Relaxed surfaces of NbCr4C3 (R-3m)

Miller indices refer to the conventional cell with roughly a = 3.0 Å, c = 33.6 Å. A slab's termination, or an adsorbate's site, needn't be the most stable one. Unless it was free, the lattice is the bulk crystal's, which may come from another functional.

A (10-14) slab (30 C, 40 Cr and 10 Nb atoms), relaxed in r2SCAN:
80
Lattice="3.0352 0 0 0 23.4567 0 0 0 26.7595" pbc="T T F"
Cr 0 10.302 7.723
Cr 0 22.031 7.723
C 1.518 11.6 7.91
C 1.518 23.328 7.91
Cr 1.518 6.419 8.042
Cr 1.518 18.147 8.042
Nb 0 1.422 8.391
C 0 7.782 8.357
Nb 0 13.151 8.391
C 0 19.511 8.357
C 1.518 3.031 8.666
C 1.518 14.76 8.666
Cr 0 4.181 9.234
Cr 1.518 8.737 9.152
Cr 0 15.909 9.234
Cr 1.518 20.465 9.152
Cr 1.518 11.27 9.967
Cr 1.518 22.998 9.967
C 0 0.753 10.415
Cr 0 6.973 10.428
C 0 12.482 10.415
Cr 0 18.701 10.428
Nb 1.518 2.333 10.857
Nb 1.518 14.061 10.857
C 1.518 8.167 11.01
C 1.518 19.896 11.01
C 0 3.937 11.225
C 0 15.665 11.225
Cr 0 9.457 11.452
Cr 0 21.186 11.452
Cr 1.518 5.072 11.812
Cr 1.518 16.801 11.812
Cr 0 0.408 12.386
Cr 0 12.137 12.386
Cr 1.518 7.739 12.929
Cr 1.518 19.467 12.929
C 1.518 1.55 12.97
C 1.518 13.278 12.97
Nb 0 3.142 13.38
C 0 9.006 13.38
Nb 0 14.87 13.38
C 0 20.734 13.38
C 1.518 4.734 13.789
Cr 1.518 10.273 13.83
C 1.518 16.463 13.789
Cr 1.518 22.001 13.83
Cr 0 5.876 14.373
Cr 0 17.604 14.373
Cr 1.518 1.212 14.947
Cr 1.518 12.94 14.947
Cr 0 8.555 15.308
Cr 0 20.283 15.308
C 0 2.347 15.535
C 0 14.076 15.535
C 1.518 9.845 15.75
C 1.518 21.573 15.75
Nb 1.518 3.951 15.902
Nb 1.518 15.68 15.902
C 0 5.531 16.345
Cr 0 11.039 16.331
C 0 17.259 16.345
Cr 0 22.768 16.331
Cr 1.518 6.742 16.792
Cr 1.518 18.47 16.792
Cr 0 2.103 17.525
Cr 0 13.832 17.525
Cr 1.518 9.275 17.608
Cr 1.518 21.003 17.608
C 1.518 3.252 18.094
C 1.518 14.981 18.094
Nb 0 4.861 18.369
C 0 10.23 18.402
Nb 0 16.59 18.369
C 0 21.958 18.402
Cr 1.518 11.594 18.717
Cr 1.518 23.322 18.717
C 1.518 6.412 18.849
C 1.518 18.141 18.849
Cr 0 7.71 19.037
Cr 0 19.438 19.037

A (1 0 -1 10) slab (36 C, 48 Cr and 12 Nb atoms), relaxed in r2SCAN:
96
Lattice="3.0352 0 0 0 28.4282 0 0 0 25.472" pbc="T T F"
C 0 6.465 7.301
C 0 20.68 7.301
Cr 1.518 7.743 7.495
Cr 1.518 21.957 7.495
C 0 3.247 7.567
Nb 1.518 4.858 7.554
Cr 1.518 10.687 7.634
C 0 11.996 7.632
C 0 17.461 7.567
Nb 1.518 19.072 7.554
Cr 1.518 24.901 7.634
C 0 26.21 7.632
Cr 1.518 1.948 7.681
Cr 1.518 13.374 7.746
Cr 1.518 16.162 7.681
Cr 1.518 27.588 7.746
C 1.518 8.125 9.425
C 1.518 22.339 9.425
Cr 0 3.537 9.641
Nb 0 6.486 9.596
Cr 0 9.405 9.574
Cr 0 12.297 9.626
Cr 0 17.751 9.641
Nb 0 20.7 9.596
Cr 0 23.619 9.574
Cr 0 26.511 9.626
Cr 0 0.758 9.744
C 1.518 4.838 9.689
C 1.518 13.627 9.706
Cr 0 14.972 9.744
C 1.518 19.053 9.689
C 1.518 27.841 9.706
C 0 9.753 11.542
C 0 23.967 11.542
C 0 0.995 11.745
Cr 1.518 2.345 11.745
Cr 1.518 5.172 11.672
Nb 1.518 8.106 11.688
Cr 1.518 11.035 11.681
Cr 1.518 13.864 11.714
C 0 15.209 11.745
Cr 1.518 16.559 11.745
Cr 1.518 19.386 11.672
Nb 1.518 22.32 11.688
Cr 1.518 25.249 11.681
Cr 1.518 28.078 11.714
C 0 6.455 11.83
C 0 20.669 11.83
C 1.518 11.369 13.642
C 1.518 25.583 13.642
Cr 0 1.264 13.727
C 1.518 2.614 13.727
Cr 0 15.478 13.727
C 1.518 16.829 13.727
Cr 0 3.959 13.758
Cr 0 6.788 13.791
Nb 0 9.718 13.784
Cr 0 12.651 13.8
Cr 0 18.173 13.758
Cr 0 21.002 13.791
Nb 0 23.932 13.784
Cr 0 26.865 13.8
C 1.518 8.07 13.93
C 1.518 22.284 13.93
Cr 1.518 2.852 15.728
Cr 1.518 17.066 15.728
Cr 1.518 0.072 15.831
C 0 4.196 15.766
Cr 1.518 5.526 15.846
C 0 12.985 15.784
Cr 1.518 14.286 15.831
C 0 18.41 15.766
Cr 1.518 19.74 15.846
C 0 27.199 15.784
Cr 1.518 8.418 15.898
Nb 1.518 11.337 15.876
Cr 1.518 22.632 15.898
Nb 1.518 25.551 15.876
C 0 9.698 16.047
C 0 23.912 16.047
Cr 0 4.449 17.726
Cr 0 18.663 17.726
Cr 0 1.661 17.791
C 1.518 5.827 17.84
Cr 0 7.136 17.838
Cr 0 15.875 17.791
C 1.518 20.041 17.84
Cr 0 21.35 17.838
C 1.518 0.362 17.905
Nb 0 12.965 17.918
C 1.518 14.576 17.905
Nb 0 27.179 17.918
Cr 0 10.08 17.977
Cr 0 24.295 17.977
C 1.518 11.358 18.171
C 1.518 25.572 18.171

A (10-17) slab (30 C, 40 Cr and 10 Nb atoms), relaxed in r2SCAN with the first 32 atoms held:
80
Lattice="3.0352 0 0 0 25.5255 0 0 0 25.8424" pbc="T T F"
Cr 1.518 0.895 10.713
Cr 0 13.658 10.713
C 0 2.143 11.028
C 1.518 14.906 11.028
Nb 1.518 3.79 11.125
Nb 0 16.552 11.125
C 0 5.436 11.222
C 1.518 18.199 11.222
Cr 1.518 6.684 11.537
Cr 0 19.447 11.537
Cr 1.518 9.485 12
Cr 0 22.248 12
C 0 10.803 12.278
C 1.518 23.565 12.278
Cr 1.518 12.12 12.555
Cr 0 24.882 12.555
Cr 0 2.158 13.018
Cr 1.518 14.921 13.018
C 1.518 3.406 13.333
C 0 16.169 13.333
Nb 0 5.053 13.43
Nb 1.518 17.815 13.43
C 1.518 6.699 13.527
C 0 19.462 13.527
Cr 0 7.947 13.842
Cr 1.518 20.71 13.842
Cr 0 10.749 14.305
Cr 1.518 23.511 14.305
C 1.518 12.066 14.583
C 0 24.828 14.583
Cr 1.518 0.62 14.86
Cr 0 13.383 14.86
Cr 1.518 6.964 7.715
Cr 0 19.727 7.715
C 0 8.264 7.76
C 1.518 21.027 7.76
Cr 1.518 9.627 8.041
Cr 0 22.39 8.041
Cr 1.518 12.417 8.469
Cr 0 25.179 8.469
C 1.518 0.945 8.616
C 0 13.708 8.616
C 1.518 4.168 8.813
C 0 16.931 8.813
Nb 0 2.534 8.879
Nb 1.518 15.297 8.879
Cr 0 5.336 9.251
Cr 1.518 18.099 9.251
Cr 0 8.28 9.771
Cr 1.518 21.043 9.771
C 1.518 9.597 10.006
C 0 22.36 10.006
Cr 0 10.908 10.273
Cr 1.518 23.67 10.273
Cr 1.518 3.405 15.361
Cr 0 16.168 15.361
C 0 4.68 15.666
Nb 1.518 6.334 15.732
C 1.518 17.443 15.666
Nb 0 19.097 15.732
C 0 7.969 15.871
C 1.518 20.732 15.871
Cr 1.518 9.242 16.104
Cr 0 22.005 16.104
Cr 1.518 11.984 16.52
Cr 0 24.747 16.52
C 1.518 0.353 17.066
C 0 13.116 17.066
Cr 0 1.753 17.203
Cr 1.518 14.516 17.203
Cr 0 4.792 17.629
Cr 1.518 17.554 17.629
C 1.518 6.036 18.004
Nb 0 7.662 17.987
C 0 18.799 18.004
Nb 1.518 20.425 17.987
C 1.518 9.273 18.184
Cr 0 10.583 18.173
C 0 22.036 18.184
Cr 1.518 23.346 18.173

A (0001) slab (6 C, 8 Cr and 2 Nb atoms, net moment 0.2 μB), relaxed in r2SCAN with the first 9 atoms held:
16
Lattice="3.0352 0 0 -1.5176 2.6285 0 0 0 34.9311" pbc="T T F"
Cr 0 1.752 12.071
Cr 0 0 14.305
C 0 1.752 15.327
Cr 1.518 0.876 16.349
Cr 0 1.752 18.582
C 1.518 0.876 19.525
Nb 0 0 20.923
C 0 1.752 22.321
Cr 1.518 0.876 23.264
Cr 0 0 7.405
C 0 1.752 8.314
Nb 1.518 0.876 9.74
C 0 0 11.142
Cr 0 1.752 25.489
C 1.518 0.876 26.528
Cr 0 0 27.51
